Relaxed point defects in Bi3Zn2Ta3O14 (R-3m)

Each is one defect in a periodic cell, named by the atoms that it adds and removes. Nearby atoms may have rearranged, and its site needn't be the most stable one. Unless it was free, the lattice is the bulk crystal's, which may come from another functional.

Ta in place of one Bi atom (Bi11O56Ta13Zn8, charge +2), loosely relaxed in r2SCAN:
88
Lattice="0 8.6464 5.8194 7.488 -4.3232 5.8194 7.488 4.3232 -5.8194" pbc="T T T"
O 7.256 4.25 -3.952
Bi 5.497 5.015 -2.939
Bi 7.641 2.047 -2.737
O 7.622 6.802 -2.017
O 5.391 3.019 -1.948
O 9.841 2.89 -1.754
O 8.994 5.158 -0.456
O 6.166 5.061 -0.348
O 7.459 10.133 -0.329
O 7.544 2.687 -0.24
Zn 11.235 6.138 -0.119
Ta 7.435 6.486 -0.092
Ta 11.145 0.027 0.018
Ta 5.617 3.176 0.037
Ta 13.114 3.242 0.037
Ta 9.354 3.297 -0.013
Ta 3.691 -0.004 0.058
O 5.963 7.742 0.104
O 5.138 1.308 0.257
O 2.334 1.358 0.271
O 3.783 3.836 0.305
O 8.908 7.817 0.321
O 12.665 1.357 0.428
O 9.873 1.383 0.537
O 11.228 3.848 0.582
O 3.723 -0.458 1.848
O 11.093 6.187 1.768
O 9.442 10.005 1.808
O 11.341 -0.452 1.936
O 7.594 0.132 1.906
O 5.91 3.274 1.944
O 7.688 6.075 1.851
O 3.636 6.571 1.852
O 5.922 9.727 1.933
O 1.816 3.321 1.981
O 9.263 3.503 2.074
O 13.146 3.699 2.057
Ta 11.327 4.299 2.693
Bi 9.334 7.261 2.694
Zn 7.491 4.218 2.82
Zn 0.107 4.255 2.798
Bi 3.636 4.4 2.785
Bi 5.672 1.152 2.948
Bi 1.802 1.255 2.868
Bi 9.269 1.305 2.912
Zn 11.118 -2.192 2.95
Bi 1.929 7.601 3.025
Bi 5.582 7.745 3.025
O 1.801 5.224 3.717
O 3.805 8.921 3.735
O 3.666 2.142 3.841
O 7.471 2.282 3.829
O 9.564 -1.225 3.88
O 11.156 2.8 3.899
O 9.744 5.339 3.909
O 12.505 5.26 3.919
O 11.301 8.87 3.914
O 5.321 -1.22 4.006
O 6.228 5.141 3.997
O 7.493 8.605 3.996
O 2.305 7.311 5.3
O 5.138 7.291 5.348
O 5.899 0.915 5.431
O 3.769 4.878 5.453
O 8.894 0.856 5.572
O 12.735 7.362 5.632
Ta 9.403 -1.011 5.737
Ta 1.882 5.372 5.735
Ta 5.619 5.419 5.725
O 9.709 7.389 5.655
O 7.483 -1.506 5.81
Zn 11.387 2.761 5.83
Ta 13.103 5.466 5.779
Zn 14.48 8.648 5.805
Ta 7.408 2.141 5.921
Ta 9.39 5.403 5.868
Zn 7.723 8.315 5.866
O 8.732 3.605 5.952
O 11.214 4.873 6.222
O 7.495 6.161 6.221
O 6.037 3.512 6.258
O 7.393 1.734 7.767
O 5.407 5.527 7.778
O 9.38 5.526 7.875
Bi 7.495 6.487 8.63
Bi 5.535 3.446 8.661
Zn 3.801 6.453 8.736
O 7.281 4.4 9.745

Bi in place of one O atom (Bi13O55Ta12Zn8, charge +1), loosely relaxed in r2SCAN:
88
Lattice="0 8.6464 5.8194 7.488 -4.3232 5.8194 7.488 4.3232 -5.8194" pbc="T T T"
O 7.776 4.817 -4.081
Bi 9.482 5.373 -2.764
O 7.482 6.804 -1.942
O 4.987 2.857 -1.801
O 9.822 3.253 -1.824
O 7.525 2.801 -0.348
O 6.074 5.124 -0.344
O 8.941 5.257 -0.309
Zn 0.521 0.167 -0.092
Ta 5.63 3.224 -0.057
Zn 3.611 6.116 -0.071
Ta 11.153 0.033 -0.023
O 2.366 1.455 -0.031
Ta 7.418 6.511 -0.024
Ta 9.291 9.762 0.015
Ta 1.892 3.341 0.081
Ta 9.381 3.423 0.126
O 7.388 10.314 0.162
O 9.823 1.454 0.332
O 3.748 3.922 0.289
O 6.009 7.86 0.251
O 5.242 1.294 0.373
O 12.604 1.355 0.413
O 8.755 7.941 0.392
O 11.257 3.869 0.495
O 7.47 -0.059 1.849
O 3.583 6.441 1.795
O 9.786 10.159 1.804
O 11.062 -0.387 1.876
O 3.611 -0.105 1.879
O 5.779 3.337 1.916
O 13.414 3.336 1.95
O 7.506 6.076 1.89
O 11.13 6.388 1.905
O 1.658 3.343 1.953
O 9.085 3.482 2.004
Bi 6.229 11.111 2.187
Bi 13.364 1.309 2.74
Bi 5.48 7.897 2.702
Zn 3.876 -2.006 2.816
Bi 9.434 0.953 2.793
Bi 5.673 1.198 2.771
Zn 0.071 4.313 2.83
Bi 11.174 4.213 2.856
Zn 7.43 4.255 2.943
Bi 9.194 7.113 2.851
Bi 7.474 -2.124 3.004
Bi 3.874 4.345 3.012
Bi 12.935 7.854 2.998
Zn 10.85 -2.114 3.075
O 13.309 5.195 3.701
Bi 8.5 10.075 3.679
O 3.887 8.99 3.806
O 5.355 -1.189 3.891
O 9.388 -1.028 3.852
O 11.227 2.073 3.876
O 7.375 2.367 3.859
O 5.866 5.099 3.912
O 9.139 5.225 3.893
O 1.628 5.318 3.859
O 11.285 9.106 3.894
O 3.938 2.244 4.007
O 7.236 8.104 4.035
O 12.511 7.266 5.34
O 3.679 4.892 5.426
O 9.736 7.343 5.404
O 2.201 7.438 5.406
O 7.478 -1.581 5.502
O 8.956 0.922 5.543
Ta 13.059 5.363 5.489
O 5.068 7.259 5.633
O 5.987 0.842 5.663
O 11.196 4.885 5.656
Ta 3.735 8.67 5.749
Ta 5.628 -1.101 5.779
Ta 7.464 2.177 5.796
Ta 5.553 5.335 5.79
Zn 4.197 2.056 5.89
Ta 9.332 5.47 5.902
Zn 7.091 8.078 5.898
O 8.744 3.609 6.092
O 7.418 6.004 6.09
O 5.921 3.433 6.191
O 7.571 1.839 7.737
O 5.402 5.526 7.769
O 9.467 5.655 7.798
Bi 9.232 2.986 8.658
O 7.388 4.353 9.756

Bi in place of one O atom (Bi13O55Ta12Zn8, charge +3), loosely relaxed in r2SCAN:
88
Lattice="0 8.6464 5.8194 7.488 -4.3232 5.8194 7.488 4.3232 -5.8194" pbc="T T T"
O 7.73 4.205 -3.928
Bi 7.926 2.175 -2.864
Bi 9.386 5.403 -2.848
O 5.816 3.373 -2.153
O 9.697 3.267 -1.99
O 7.533 6.899 -1.943
O 5.024 1.449 -0.559
O 6.014 5.226 -0.363
O 8.941 5.192 -0.442
O 7.519 2.732 -0.225
O 3.74 3.867 -0.156
O 2.357 1.397 -0.076
Ta 5.638 3.28 -0.123
Zn 11.394 6.075 -0.061
Ta 7.529 6.503 -0.079
O 9.905 1.423 0.035
Ta 9.365 3.248 0.036
Ta 13.124 3.252 0.043
Zn 3.886 6.057 0.004
Ta 5.674 9.726 -0.025
Zn 7.692 12.582 0.048
Ta 11.288 0.012 0.052
O 12.679 1.367 0.244
O 11.23 3.924 0.381
O 6.148 7.883 0.439
O 8.898 7.852 0.375
O 7.505 10.29 0.457
O 7.327 -0.227 1.844
O 3.796 -0.01 1.794
O 5.627 3.245 1.785
O 1.734 3.435 1.821
O 11.374 6.375 1.775
O 9.12 3.527 1.937
O 13.361 3.576 1.926
O 7.524 6.005 1.898
O 3.964 6.216 1.862
O 9.795 9.938 1.946
O 11.149 0.253 2.093
Zn 10.171 -1.549 2.361
Zn 7.322 4.185 2.747
Zn 3.794 -1.94 2.757
Zn 0.112 4.293 2.781
Bi 11.261 4.357 2.768
Bi 5.789 7.155 2.829
Bi 9.433 7.509 2.815
Bi 13.086 1.106 2.881
Bi 4.761 10.211 2.875
Bi 5.647 1.024 2.979
Bi 7.254 -2.151 3.084
Bi 9.334 1.304 3.11
Bi 3.729 4.293 3.064
O 3.702 8.411 3.676
O 9.097 -0.911 3.764
O 5.803 5.135 3.832
O 5.223 -1.126 3.9
O 3.807 2.05 3.932
O 7.384 2.552 3.866
O 1.567 5.233 3.916
O 11.258 2.163 3.998
O 13.071 5.46 3.967
O 9.65 5.563 4.023
O 7.786 8.442 3.979
O 11.26 8.358 4
O 6.025 0.869 5.381
O 3.756 4.893 5.418
O 8.956 0.935 5.475
O 2.237 7.345 5.539
O 7.451 -1.585 5.571
O 5.207 7.328 5.57
Ta 3.725 8.612 5.681
Ta 9.382 -1.079 5.758
Ta 7.48 2.166 5.802
Ta 1.911 5.364 5.807
Ta 5.654 5.443 5.83
O 7.515 5.98 5.824
Zn 7.676 8.194 5.835
Ta 9.413 5.342 5.903
O 8.92 3.508 6.035
O 6.102 3.556 6.207
O 12.659 7.249 6.238
O 9.805 7.343 6.196
O 11.319 4.95 6.266
O 7.375 1.789 7.709
O 5.292 5.558 7.742
O 9.051 5.378 7.91
Bi 5.621 3.234 8.523
Bi 9.251 3.218 8.72
O 7.474 4.05 9.839

Bi in place of one O atom (Bi13O55Ta12Zn8, charge +5), loosely relaxed in r2SCAN:
88
Lattice="0 8.6464 5.8194 7.488 -4.3232 5.8194 7.488 4.3232 -5.8194" pbc="T T T"
Zn 3.765 2.28 -2.829
Bi 7.22 2.106 -2.735
Zn 11.237 2.086 -2.744
Bi 9.525 5.262 -2.741
Bi 5.569 5.512 -2.671
O 5.35 3.055 -1.92
O 9.862 3.238 -1.91
O 7.335 6.761 -1.902
O 7.52 2.823 -0.406
O 5.906 5.202 -0.356
O 8.94 5.204 -0.349
O 12.76 1.285 0.045
Ta 9.361 3.214 0.008
Ta 12.997 3.358 -0.012
Ta 7.507 6.523 0.02
Zn 4.14 6.67 0.01
Ta 11.251 0.002 0.116
Ta 3.801 0.065 0.067
Zn 6.977 0.066 0.094
O 2.166 1.262 0.123
Ta 5.613 3.275 0.092
Zn 10.676 6.525 0.078
O 5.355 1.322 0.189
O 9.887 1.396 0.165
Ta 9.427 9.773 0.232
O 7.549 10.356 0.202
O 11.227 3.995 0.313
O 8.889 7.832 0.32
O 3.728 3.626 0.397
O 5.967 7.75 0.423
O 13.181 3.181 1.922
O 9.24 3.41 1.946
O 1.602 3.46 1.939
O 7.403 6.09 1.913
O 3.809 6.586 1.88
O 11.058 6.595 1.929
O 11.215 -0.089 2.01
O 7.331 0.028 1.988
O 3.825 0.287 2.02
O 5.979 3.315 1.953
O 5.6 9.764 1.999
O 9.51 9.765 2.152
Zn 14.799 4.042 2.715
Bi 7.223 -2.028 2.811
Bi 5.757 7.412 2.828
Zn 7.521 4.294 2.937
Bi 3.378 4.356 2.908
Bi 11.054 4.386 2.901
Bi 9.342 1.05 3.099
Bi 5.67 1.312 3.11
Bi 9.348 7.728 3.149
O 5.391 -1.168 3.838
O 9.581 -1.13 3.853
O 9.129 5.21 3.91
O 5.907 5.289 3.928
O 11.22 8.782 3.855
O 3.817 8.92 3.939
O 3.498 2.225 4.019
O 11.301 2.157 3.962
O 7.57 2.504 3.979
O 13.543 5.157 3.997
O 1.829 5.404 4.023
O 7.426 8.844 4.058
O 8.988 0.835 5.448
O 11.249 4.818 5.415
O 6.197 0.789 5.529
O 9.819 7.338 5.501
O 7.461 -1.753 5.577
O 3.774 4.774 5.683
O 5.244 7.336 5.71
O 12.663 7.288 5.719
Ta 9.365 -1.082 5.772
Ta 5.601 5.388 5.759
Ta 13.04 5.392 5.841
Ta 9.324 5.467 5.807
Ta 7.593 2.196 5.94
Bi 7.397 -3.959 5.951
O 2.501 7.295 5.959
O 6.146 3.531 6.255
O 8.963 3.557 6.283
O 7.502 5.986 6.284
O 9.953 5.615 7.675
O 7.542 1.648 7.763
O 5.321 5.563 7.842
Bi 5.348 3.43 8.489
Bi 9.736 3.636 8.547
Zn 7.613 2.064 9.724
O 7.476 4.091 9.782

Bi in place of one O atom (Bi13O55Ta12Zn8, charge -1), loosely relaxed in r2SCAN:
88
Lattice="0 8.6464 5.8194 7.488 -4.3232 5.8194 7.488 4.3232 -5.8194" pbc="T T T"
Bi 7.493 5.19 -4.05
Bi 7.559 2.135 -2.766
Bi 5.041 4.907 -2.507
Bi 9.915 4.956 -2.459
O 5.311 2.833 -1.836
O 9.675 2.85 -1.81
O 7.541 7.082 -1.789
O 6.139 4.993 -0.382
O 7.499 2.469 -0.287
O 8.824 5.008 -0.34
Zn 7.548 12.261 -0.227
Ta 7.441 6.442 -0.092
Ta 9.367 9.634 -0.02
O 7.482 10.231 0.007
Zn 7.599 0.087 0.068
O 2.399 1.41 0.1
O 12.559 1.423 0.145
Ta 5.627 3.11 0.12
Ta 9.333 3.151 0.161
O 3.805 3.786 0.301
O 11.186 3.794 0.278
O 5.965 7.739 0.354
O 8.952 7.77 0.378
O 5.093 1.273 0.482
O 9.876 1.291 0.509
O 11.507 -0.675 1.742
O 3.501 -0.619 1.791
O 1.686 3.563 1.797
O 13.346 3.551 1.794
O 11.226 6.624 1.809
O 3.682 6.692 1.823
O 7.488 0.162 1.949
O 7.504 6.264 1.936
O 5.591 9.769 1.949
O 9.419 9.889 1.923
O 5.99 3.376 1.96
O 9.016 3.395 1.999
Bi 3.503 4.404 2.675
Bi 11.503 4.371 2.712
Bi 9.263 7.448 2.805
Bi 5.644 7.616 2.817
Bi 7.354 -2.099 2.916
Zn 7.508 4.413 2.946
Zn 11.23 10.646 2.882
Zn 3.71 10.657 2.885
Bi 5.735 1.342 3.047
Bi 9.254 1.29 3.082
O 5.313 -1.148 3.778
O 9.774 -1.061 3.805
O 3.754 8.83 3.806
O 11.246 8.829 3.819
O 7.483 2.446 3.88
O 13.238 5.081 3.88
O 1.802 5.17 3.861
O 9.076 5.357 3.931
O 3.927 2.605 3.959
O 11.053 2.582 3.982
O 5.986 5.254 3.955
O 7.479 8.561 4.02
O 7.49 -1.462 5.317
O 12.716 7.27 5.332
O 6.011 0.92 5.389
O 8.937 0.917 5.402
O 2.203 7.313 5.354
O 5.143 7.326 5.495
O 9.737 7.397 5.551
Ta 9.388 -1.052 5.678
Ta 5.584 -1.031 5.703
O 3.782 4.896 5.739
O 11.179 4.926 5.722
Zn 4.005 2.725 5.819
Zn 10.985 2.769 5.827
Ta 13.079 5.357 5.785
Ta 5.654 5.507 5.765
Ta 9.302 5.552 5.827
Ta 3.673 8.62 5.821
Ta 11.286 8.647 5.802
Ta 7.484 2.186 5.948
O 8.863 3.567 6.098
O 6.052 3.523 6.16
O 7.467 6.106 6.26
O 7.494 1.772 7.76
O 5.465 5.504 7.842
O 9.519 5.512 7.828
Zn 7.524 -0.024 8.663
Bi 5.527 3.402 8.732
Bi 9.425 3.419 8.749
O 7.437 4.391 9.631

Bi in place of one O atom (Bi13O55Ta12Zn8, charge +2, atomic moments summing to 0.7 μB), loosely relaxed in r2SCAN:
88
Lattice="0 8.6464 5.8194 7.488 -4.3232 5.8194 7.488 4.3232 -5.8194" pbc="T T T"
O 7.746 4.507 -4.104
Bi 9.516 5.217 -2.852
O 7.354 6.927 -1.892
O 5.019 2.955 -1.799
O 9.838 3.275 -1.819
O 7.526 2.853 -0.347
O 6.014 5.207 -0.283
O 8.887 5.279 -0.295
Zn 0.567 0.103 -0.136
Zn 3.693 6.002 -0.065
Ta 11.143 0.042 -0.023
O 2.338 1.411 0.004
Ta 5.644 3.273 -0.024
Ta 7.451 6.574 -0.026
Ta 9.307 9.805 0.018
Ta 1.867 3.29 0.077
O 7.421 10.359 0.145
Ta 9.373 3.445 0.164
O 9.814 1.485 0.347
O 3.72 3.86 0.321
O 5.248 1.331 0.354
O 12.562 1.387 0.439
O 8.774 7.966 0.402
O 11.25 3.941 0.474
O 6.038 7.945 0.466
O 3.652 -0.106 1.843
O 7.522 -0.079 1.819
O 3.598 6.289 1.817
O 9.772 10.195 1.809
O 11.048 -0.378 1.881
O 5.778 3.346 1.936
O 1.587 3.384 1.947
O 7.445 6.139 1.946
O 11.174 6.388 1.9
O 13.34 3.391 1.959
O 9.079 3.522 2.015
Bi 6.295 11.295 2.189
Bi 5.646 1.19 2.736
Zn 3.885 -2.003 2.802
Bi 9.411 0.947 2.779
Bi 11.214 4.29 2.828
Bi 5.563 7.334 2.823
Bi 13.242 1.398 2.851
Bi 9.22 7.15 2.881
Bi 7.517 -2.115 2.975
Bi 3.649 4.26 3.005
Zn 7.386 4.264 2.959
Bi 12.951 7.83 3.032
Zn 10.893 -2.099 3.058
Bi 8.481 10.122 3.679
O 13.284 5.211 3.772
O 1.635 5.313 3.838
O 5.768 5.271 3.831
O 3.965 9.039 3.756
O 5.34 -1.168 3.887
O 9.375 -1.046 3.852
O 11.299 2.052 3.882
O 7.399 2.412 3.856
O 9.119 5.249 3.901
O 11.289 9.119 3.898
O 3.887 2.089 3.983
O 7.275 8.126 3.983
O 2.273 7.428 5.343
O 3.666 4.855 5.431
O 12.528 7.305 5.35
O 9.72 7.359 5.402
O 7.459 -1.629 5.527
O 8.977 0.901 5.528
Ta 13.071 5.381 5.574
O 5.106 7.265 5.561
Ta 3.811 8.697 5.633
O 6.038 0.826 5.662
O 11.208 4.928 5.72
Ta 5.616 -1.116 5.76
Ta 7.503 2.146 5.767
Ta 5.534 5.287 5.808
Zn 4.2 1.96 5.864
Ta 9.331 5.45 5.897
Zn 7.179 8.038 5.862
O 5.944 3.431 6.079
O 8.789 3.59 6.119
O 7.405 5.971 6.065
O 7.533 1.898 7.748
O 5.363 5.525 7.733
O 9.442 5.69 7.799
Zn 7.5 0.054 8.645
Bi 9.225 3.013 8.623
O 7.44 4.319 9.704

Bi in place of one O atom (Bi13O55Ta12Zn8, charge +4, atomic moments summing to 0.7 μB), loosely relaxed in r2SCAN:
88
Lattice="0 8.6464 5.8194 7.488 -4.3232 5.8194 7.488 4.3232 -5.8194" pbc="T T T"
Zn 3.769 2.272 -2.824
Zn 11.231 2.109 -2.739
Bi 7.229 2.163 -2.749
Bi 9.479 5.266 -2.748
Bi 5.622 5.46 -2.704
O 5.352 3.069 -1.907
O 9.825 3.232 -1.911
O 7.367 6.746 -1.898
O 7.517 2.819 -0.386
O 5.943 5.192 -0.32
O 8.945 5.206 -0.327
Ta 9.359 3.214 0.013
Ta 13.012 3.361 0.001
Ta 7.504 6.515 0.032
Zn 4.135 6.656 -0.002
Ta 11.246 0.005 0.109
Ta 3.792 0.065 0.078
Zn 6.981 0.051 0.08
Bi 14.875 0.331 0.133
O 12.747 1.294 0.058
Ta 5.613 3.275 0.108
Zn 10.701 6.535 0.067
O 2.187 1.283 0.158
O 5.348 1.323 0.215
O 9.878 1.389 0.188
Ta 9.429 9.772 0.216
O 7.554 10.359 0.205
O 11.229 3.956 0.321
O 8.896 7.834 0.303
O 3.736 3.655 0.408
O 5.973 7.759 0.421
O 13.198 3.188 1.929
O 7.43 6.136 1.94
O 3.81 6.57 1.864
O 11.042 6.582 1.92
O 11.227 -0.13 1.996
O 7.32 0 1.971
O 3.81 0.228 2.034
O 5.965 3.337 1.972
O 9.227 3.419 1.954
O 1.621 3.454 1.958
O 5.579 9.798 1.998
O 9.528 9.777 2.132
Zn 14.815 4.024 2.724
Bi 2.248 7.958 2.739
Bi 7.224 -2.021 2.803
Bi 5.76 7.438 2.837
Zn 7.52 4.304 2.938
Bi 3.397 4.363 2.901
Bi 11.045 4.362 2.909
Bi 9.361 1.062 3.118
Bi 5.655 1.294 3.104
Bi 9.347 7.729 3.14
O 5.396 -1.172 3.847
O 9.6 -1.134 3.872
O 9.126 5.207 3.921
O 5.914 5.301 3.931
O 11.217 8.81 3.856
O 3.819 8.946 3.945
O 3.531 2.223 4.013
O 11.239 2.178 3.964
O 7.572 2.5 3.973
O 13.553 5.14 4.001
O 1.828 5.4 4.006
O 7.412 8.813 4.043
O 8.974 0.834 5.442
O 11.251 4.831 5.432
O 6.162 0.812 5.505
O 9.824 7.33 5.49
O 7.466 -1.716 5.605
O 3.781 4.779 5.68
O 5.231 7.337 5.695
O 12.671 7.297 5.666
Ta 9.362 -1.081 5.787
Ta 5.603 5.394 5.76
Ta 13.045 5.399 5.841
Ta 9.324 5.468 5.816
Ta 7.583 2.196 5.935
O 2.487 7.299 5.909
O 6.15 3.543 6.261
O 8.953 3.558 6.296
O 7.504 5.998 6.289
O 7.532 1.606 7.741
O 9.924 5.61 7.694
O 5.327 5.574 7.844
Bi 5.342 3.447 8.494
Zn 7.609 2.046 9.7
O 7.464 4.036 9.665

Bi in place of one Zn atom (Bi13O56Ta12Zn7, charge +3), loosely relaxed in r2SCAN:
88
Lattice="0 8.6464 5.8194 7.488 -4.3232 5.8194 7.488 4.3232 -5.8194" pbc="T T T"
O 7.478 4.173 -3.938
Zn 3.766 2.188 -2.899
Bi 7.406 2.159 -2.82
Bi 5.655 5.395 -2.842
O 5.382 3.118 -2.003
O 9.608 3.162 -2.011
O 7.425 6.844 -2.025
O 6.067 5.185 -0.473
O 7.491 2.748 -0.439
O 8.946 5.206 -0.385
Ta 7.516 6.525 -0.154
Ta 9.369 3.209 -0.066
Ta 11.266 0.01 -0.009
Ta 1.865 3.243 0.044
Ta 5.598 3.231 -0.047
Ta 13.098 3.262 0.014
Zn 3.683 6.047 0.009
Zn 11.013 6.062 0.013
Zn 7.376 12.548 -0.004
Ta 9.373 9.742 0.092
O 12.638 1.396 0.222
O 11.222 3.907 0.218
O 8.894 7.879 0.199
O 7.502 10.375 0.224
O 2.378 1.404 0.311
O 9.866 1.405 0.287
O 3.767 3.9 0.255
O 5.15 1.406 0.368
O 6.1 7.863 0.364
O 5.964 3.534 1.844
O 9.059 3.504 1.849
O 11.181 -0.23 1.938
O 7.44 -0.138 1.915
O 1.682 3.534 1.944
O 13.265 3.464 1.931
O 7.457 6.207 1.861
O 3.695 6.376 1.89
O 11.229 6.37 1.899
O 5.415 9.848 1.949
O 3.759 -0.216 1.968
O 9.595 9.859 1.976
Bi 5.556 7.671 2.739
Bi 1.95 0.914 2.843
Zn 3.754 -2.156 2.921
Bi 5.521 0.907 2.88
Bi 9.475 0.907 2.922
Bi 7.514 4.407 2.908
Bi 7.509 -2.153 3.009
Bi 3.544 4.304 3.024
Bi 11.419 4.371 2.986
Bi 9.395 7.649 3.086
O 5.408 -1.141 3.837
O 11.226 8.906 3.847
O 9.603 -1.117 3.882
O 3.681 2.03 3.942
O 11.258 2.002 3.94
O 7.518 2.617 3.949
O 13.323 5.25 3.864
O 1.709 5.338 3.862
O 9.076 5.325 3.926
O 3.856 8.949 3.869
O 5.948 5.291 3.96
O 7.447 8.531 3.96
O 9.804 7.352 5.417
O 7.496 -1.563 5.519
O 6.101 0.864 5.488
O 8.973 0.907 5.48
O 3.767 4.943 5.493
O 11.237 4.939 5.474
O 2.314 7.362 5.538
O 5.228 7.361 5.641
O 12.714 7.357 5.585
Ta 3.746 8.652 5.736
Ta 7.496 2.145 5.849
Ta 13.113 5.415 5.807
Zn 7.291 8.19 5.844
Ta 5.606 5.417 5.913
Ta 9.39 5.418 5.967
O 8.892 3.575 6.232
O 7.505 6.056 6.197
O 6.111 3.553 6.255
O 7.537 1.893 7.797
O 5.395 5.546 7.841
O 9.663 5.69 7.801
Bi 5.585 3.317 8.63
Zn 7.485 0.027 8.719
Bi 9.254 3.097 8.725
O 7.444 4.199 9.758

Bi in place of one Zn atom (Bi13O56Ta12Zn7, charge +1), loosely relaxed in r2SCAN:
88
Lattice="0 8.6464 5.8194 7.488 -4.3232 5.8194 7.488 4.3232 -5.8194" pbc="T T T"
O 7.447 4.25 -3.543
Zn 3.752 2.163 -2.909
Bi 9.549 5.13 -2.861
Bi 5.748 5.682 -2.772
Bi 7.153 2.113 -2.738
O 5.323 2.989 -1.861
O 9.732 3.165 -1.887
O 7.436 6.844 -1.917
O 6.078 5.199 -0.392
O 7.484 2.747 -0.332
O 9.015 5.214 -0.346
Ta 3.849 0.038 -0.021
Ta 11.352 0.049 -0.027
Ta 9.322 3.176 0.015
Ta 5.58 3.362 0.045
Zn 3.507 6.06 -0.004
Zn 11.013 6.058 0.012
Ta 7.606 6.535 -0.001
Ta 5.58 9.663 -0.001
Bi 7.415 12.792 -0.008
O 2.313 1.345 0.309
O 12.786 1.323 0.289
O 9.925 1.398 0.34
O 3.74 3.913 0.337
O 11.247 3.908 0.328
O 7.492 10.472 0.316
O 5.134 1.406 0.357
O 6.142 7.88 0.359
O 8.906 7.899 0.373
O 7.429 -0.032 1.845
O 3.676 -0.329 1.895
O 11.172 -0.328 1.882
O 13.379 3.348 1.935
O 1.65 3.495 1.913
O 9.135 3.504 1.917
O 7.405 6.12 1.884
O 3.73 6.378 1.859
O 11.134 6.388 1.879
O 9.65 9.854 1.944
O 5.388 10 1.907
O 5.898 3.364 1.955
Bi 9.514 0.797 2.846
Bi 5.755 7.283 2.839
Zn 3.751 -2.149 2.909
Bi 5.765 1.328 2.936
Zn 7.49 4.326 2.909
Bi 9.521 7.846 2.908
Bi 3.427 4.32 2.956
Bi 10.916 4.305 2.98
O 5.36 -1.289 3.914
O 9.707 -1.143 3.902
O 7.45 2.485 3.868
O 1.619 5.179 3.928
O 9.088 5.16 3.932
O 5.955 5.34 3.903
O 13.443 5.337 3.906
O 7.451 8.514 3.944
O 3.702 8.923 3.872
O 11.192 8.959 3.868
O 3.76 2.092 3.977
O 11.151 2.093 3.953
O 6.136 0.832 5.426
O 9.872 7.348 5.444
O 7.496 -1.63 5.489
O 9.003 0.873 5.483
O 11.238 4.94 5.457
O 3.737 4.969 5.479
O 2.226 7.411 5.51
O 5.245 7.366 5.492
O 12.812 7.4 5.49
Ta 9.317 -1.151 5.814
Ta 5.597 -0.969 5.836
Ta 7.619 2.196 5.779
Ta 5.581 5.334 5.808
Ta 1.86 5.517 5.836
Ta 9.343 5.545 5.819
Zn 7.227 8.253 5.81
O 6.122 3.529 6.153
O 8.946 3.55 6.204
O 7.493 6.087 6.168
O 7.399 1.767 7.669
O 9.701 5.541 7.734
O 5.36 5.684 7.709
Bi 5.743 2.927 8.556
Bi 9.54 3.495 8.581
Zn 7.488 0.003 8.726
Bi 7.153 6.516 8.675
O 7.458 4.241 9.358

Bi in place of one Zn atom (Bi13O56Ta12Zn7, charge +2, atomic moments summing to 0.9 μB), loosely relaxed in r2SCAN:
88
Lattice="0 8.6464 5.8194 7.488 -4.3232 5.8194 7.488 4.3232 -5.8194" pbc="T T T"
O 7.44 4.226 -3.851
Bi 7.173 2.136 -2.849
Bi 5.757 5.654 -2.829
O 5.348 2.994 -1.903
O 9.777 3.19 -1.889
O 7.433 6.84 -1.934
O 6.107 5.174 -0.4
O 7.501 2.777 -0.332
O 9 5.207 -0.294
Ta 11.28 0.022 0.037
Ta 9.337 3.201 -0.029
Ta 5.587 3.335 -0.015
Ta 13.096 3.281 0.027
Zn 11.204 6.115 -0.015
Ta 7.603 6.513 -0.049
Ta 5.618 9.683 -0.027
Ta 1.86 3.216 0.096
Ta 9.359 9.807 0.128
Zn 7.24 12.592 0.11
O 9.893 1.401 0.343
O 12.65 1.38 0.331
O 3.744 3.894 0.291
O 6.107 7.861 0.344
O 8.878 7.916 0.313
O 7.501 10.4 0.346
O 2.398 1.4 0.377
O 5.184 1.393 0.392
O 11.246 3.908 0.41
O 11.152 -0.427 1.887
O 3.728 -0.303 1.913
O 7.458 -0.195 1.85
O 5.902 3.395 1.932
O 1.564 3.544 1.94
O 9.145 3.497 1.942
O 7.365 6.161 1.895
O 3.642 6.385 1.883
O 11.258 6.424 1.863
O 5.393 9.974 1.908
O 13.379 3.368 1.977
O 9.722 9.956 1.958
Bi 5.648 1.011 2.744
Bi 5.595 7.472 2.72
Bi 11.161 4.379 2.818
Zn 3.835 -2.16 2.927
Bi 2.049 0.814 2.863
Bi 9.478 0.871 2.905
Bi 13.129 7.534 3.031
Bi 9.46 7.742 3.037
Bi 7.506 -2.161 3.114
Bi 3.528 4.319 3.05
Bi 7.476 4.32 3.097
Bi 1.831 7.515 3.098
O 7.49 2.155 3.769
O 5.631 5.444 3.788
O 9.317 5.451 3.765
O 5.403 -1.173 3.895
O 9.554 -1.176 3.891
O 3.739 2.013 3.924
O 11.213 2.04 3.938
O 1.642 5.347 3.884
O 13.427 5.351 3.865
O 7.43 8.536 3.898
O 11.267 8.915 3.859
O 3.75 8.994 3.857
O 2.349 7.361 5.443
O 9.779 7.392 5.403
O 7.494 -1.587 5.498
O 9.014 0.892 5.52
O 3.724 4.885 5.482
O 12.756 7.38 5.455
O 11.249 4.968 5.558
O 5.234 7.374 5.588
O 6.074 0.855 5.668
Ta 3.819 8.692 5.74
Zn 10.94 1.816 5.818
Ta 7.522 2.149 5.82
O 6.161 3.58 5.802
O 8.876 3.599 5.759
O 7.478 6.022 5.82
Zn 7.335 8.152 5.774
Ta 5.567 5.398 5.872
Ta 9.373 5.462 5.866
O 7.555 2.105 7.747
O 9.448 5.582 7.75
O 5.488 5.51 7.763
Zn 11.196 6.47 8.737
Zn 7.487 0.06 8.759
O 7.463 4.22 9.878
